Relaxed structures: R-3m RbLuSe2(0001) on P63/mmc MoTe2(0001)

6 cells of RbLuSe2(0001) on 8 of MoTe2(0001), with [1-100] along [11-20]; the film is strained by −0.4% and −0.4% in the plane and +0.6% along its normal. The learned potential PET-MAD placed the film on the substrate, for up to three pairs of terminations. DFT then relaxed up to 6 Å on each side of the interface, with the rest of the substrate held and the rest of the film rigid, and the same atoms of each slab alone.

The interface (18 Lu, 32 Mo, 18 Rb, 36 Se and 64 Te atoms), relaxed in r2SCAN+rVV10:
168
Lattice="7.0916 0 0 0 12.2831 0 0 0 64.8" pbc="T T F"
Te 1.768 1.024 6.734
Te 5.314 1.024 6.734
Te 3.541 4.094 6.734
Te 7.087 4.094 6.734
Te 1.768 7.165 6.734
Te 5.314 7.165 6.734
Te 3.541 10.236 6.734
Te 7.087 10.236 6.734
Mo 3.539 2.048 8.523
Mo 7.085 2.048 8.523
Mo 1.766 5.119 8.523
Mo 5.312 5.119 8.523
Mo 3.539 8.19 8.523
Mo 7.085 8.19 8.523
Mo 1.766 11.26 8.523
Mo 5.312 11.26 8.523
Te 1.767 1.024 10.317
Te 5.313 1.024 10.317
Te 3.54 4.094 10.317
Te 7.086 4.094 10.317
Te 1.767 7.165 10.317
Te 5.313 7.165 10.317
Te 3.54 10.236 10.317
Te 7.086 10.236 10.317
Te 0 2.047 13.795
Te 3.546 2.047 13.795
Te 1.773 5.118 13.795
Te 5.319 5.118 13.795
Te 0 8.189 13.795
Te 3.546 8.189 13.795
Te 1.773 11.259 13.795
Te 5.319 11.259 13.795
Mo 1.773 1.024 15.59
Mo 5.319 1.024 15.59
Mo 0 4.094 15.59
Mo 3.546 4.094 15.59
Mo 1.773 7.165 15.59
Mo 5.319 7.165 15.59
Mo 0 10.236 15.59
Mo 3.546 10.236 15.59
Te 0 2.047 17.386
Te 3.546 2.047 17.386
Te 1.773 5.118 17.386
Te 5.319 5.118 17.386
Te 0 8.189 17.386
Te 3.546 8.189 17.386
Te 1.773 11.259 17.386
Te 5.319 11.259 17.386
Te 1.773 1.024 20.915
Te 5.319 1.024 20.915
Te 0 4.094 20.915
Te 3.546 4.094 20.915
Te 1.773 7.165 20.915
Te 5.319 7.165 20.915
Te 0 10.236 20.915
Te 3.546 10.236 20.915
Mo 0 2.047 22.71
Mo 3.546 2.047 22.71
Mo 1.773 5.118 22.71
Mo 5.319 5.118 22.71
Mo 0 8.189 22.71
Mo 3.546 8.189 22.71
Mo 1.773 11.259 22.71
Mo 5.319 11.259 22.71
Te 1.773 1.024 24.505
Te 5.319 1.024 24.505
Te 0 4.094 24.505
Te 3.546 4.094 24.505
Te 1.773 7.165 24.505
Te 5.319 7.165 24.505
Te 0 10.236 24.505
Te 3.546 10.236 24.505
Te 3.553 2.041 27.972
Te 7.09 2.045 27.985
Te 1.79 5.124 27.978
Te 5.323 5.129 27.961
Te 3.556 8.204 27.978
Te 7.091 8.197 27.99
Te 1.781 11.26 28
Te 5.322 11.258 27.988
Mo 1.786 1.038 29.78
Mo 5.307 1.017 29.783
Mo 3.577 4.084 29.766
Mo 7.084 4.112 29.759
Mo 1.792 7.182 29.769
Mo 5.309 7.159 29.779
Mo 3.563 10.234 29.794
Mo 7.087 10.245 29.791
Te 7.084 2.069 31.538
Te 1.795 5.115 31.517
Te 3.551 2.055 31.579
Te 5.327 5.119 31.572
Te 0.001 8.176 31.552
Te 3.55 8.188 31.583
Te 1.78 11.272 31.565
Te 5.325 11.266 31.593
Rb 1.086 1.256 34.96
Rb 0.853 5.394 35.002
Rb 0.996 9.486 34.96
Se 5.689 1.283 37.124
Se 5.677 9.465 37.142
Se 2.155 3.34 37.164
Se 5.647 5.379 37.181
Se 2.15 7.421 37.169
Se 2.173 11.509 37.175
Lu 3.357 1.286 38.658
Lu 6.852 3.324 38.664
Lu 3.329 5.378 38.681
Lu 6.85 7.427 38.674
Lu 3.35 9.465 38.669
Lu 6.858 11.518 38.655
Se 0.974 1.28 40.2
Se 4.505 3.323 40.219
Se 0.958 5.374 40.216
Se 4.502 7.426 40.226
Se 0.969 9.474 40.208
Se 4.513 11.521 40.211
Rb 5.691 1.282 42.628
Rb 2.145 3.329 42.628
Rb 5.691 5.376 42.628
Rb 2.145 7.423 42.628
Rb 5.691 9.471 42.628
Rb 2.145 11.518 42.628
Se 3.327 1.282 45.062
Se 6.873 3.329 45.062
Se 3.327 5.376 45.062
Se 6.873 7.423 45.062
Se 3.327 9.471 45.062
Se 6.873 11.518 45.062
Lu 0.963 1.282 46.595
Lu 4.509 3.329 46.595
Lu 0.963 5.376 46.595
Lu 4.509 7.423 46.595
Lu 0.963 9.471 46.595
Lu 4.509 11.518 46.595
Se 5.691 1.282 48.129
Se 2.145 3.329 48.129
Se 5.691 5.376 48.129
Se 2.145 7.423 48.129
Se 5.691 9.471 48.129
Se 2.145 11.518 48.129
Rb 3.327 1.282 50.562
Rb 6.873 3.329 50.562
Rb 3.327 5.376 50.562
Rb 6.873 7.423 50.562
Rb 3.327 9.471 50.562
Rb 6.873 11.518 50.562
Se 0.958 1.281 52.934
Se 4.512 3.328 52.919
Se 0.958 5.376 52.934
Se 4.512 7.423 52.919
Se 0.958 9.47 52.934
Se 4.512 11.517 52.919
Lu 5.669 1.278 54.479
Lu 2.163 3.328 54.483
Lu 5.669 5.372 54.479
Lu 2.163 7.422 54.483
Lu 5.669 9.467 54.479
Lu 2.163 11.516 54.483
Se 3.348 1.28 56.027
Se 6.853 3.327 56.022
Se 3.348 5.375 56.027
Se 6.853 7.421 56.022
Se 3.348 9.469 56.027
Se 6.853 11.515 56.022
Rb 0.975 1.277 58.154
Rb 0.975 5.372 58.154
Rb 0.975 9.466 58.154

The strained slab of R-3m RbLuSe2(0001) alone (18 Lu, 18 Rb and 36 Se atoms), relaxed in r2SCAN+rVV10:
72
Lattice="7.0916 0 0 0 12.2831 0 0 0 38.4" pbc="T T F"
Rb 0.964 1.278 7.676
Rb 0.964 5.375 7.675
Rb 0.964 9.47 7.676
Se 5.67 1.28 9.744
Se 5.67 5.374 9.744
Se 5.67 9.469 9.744
Se 2.171 3.327 9.759
Se 2.171 7.422 9.759
Se 2.171 11.516 9.76
Lu 3.354 1.28 11.286
Lu 6.853 3.327 11.276
Lu 3.353 5.374 11.285
Lu 6.853 7.422 11.276
Lu 3.354 9.469 11.286
Lu 6.853 11.516 11.277
Se 0.971 1.28 12.801
Se 4.509 3.327 12.817
Se 0.972 5.374 12.801
Se 4.509 7.421 12.817
Se 0.971 9.469 12.801
Se 4.509 11.516 12.818
Rb 5.696 1.279 15.233
Rb 2.151 3.327 15.233
Rb 5.696 5.374 15.233
Rb 2.151 7.421 15.233
Rb 5.696 9.468 15.233
Rb 2.151 11.515 15.233
Se 3.332 1.279 17.667
Se 6.878 3.327 17.667
Se 3.332 5.374 17.667
Se 6.878 7.421 17.667
Se 3.332 9.468 17.667
Se 6.878 11.515 17.667
Lu 0.969 1.279 19.2
Lu 4.514 3.327 19.2
Lu 0.969 5.374 19.2
Lu 4.514 7.421 19.2
Lu 0.969 9.468 19.2
Lu 4.514 11.515 19.2
Se 5.696 1.279 20.734
Se 2.151 3.327 20.734
Se 5.696 5.374 20.734
Se 2.151 7.421 20.734
Se 5.696 9.468 20.734
Se 2.151 11.515 20.734
Rb 3.332 1.279 23.167
Rb 6.878 3.327 23.167
Rb 3.332 5.374 23.167
Rb 6.878 7.421 23.167
Rb 3.332 9.468 23.167
Rb 6.878 11.515 23.167
Se 0.963 1.279 25.539
Se 4.517 3.326 25.524
Se 0.963 5.373 25.539
Se 4.517 7.42 25.524
Se 0.963 9.468 25.539
Se 4.517 11.515 25.524
Lu 5.675 1.276 27.084
Lu 2.169 3.325 27.088
Lu 5.675 5.37 27.084
Lu 2.169 7.42 27.088
Lu 5.675 9.464 27.084
Lu 2.169 11.514 27.088
Se 3.353 1.278 28.632
Se 6.858 3.324 28.627
Se 3.353 5.372 28.632
Se 6.858 7.419 28.627
Se 3.353 9.466 28.632
Se 6.858 11.513 28.627
Rb 0.981 1.275 30.759
Rb 0.981 5.369 30.759
Rb 0.981 9.464 30.759
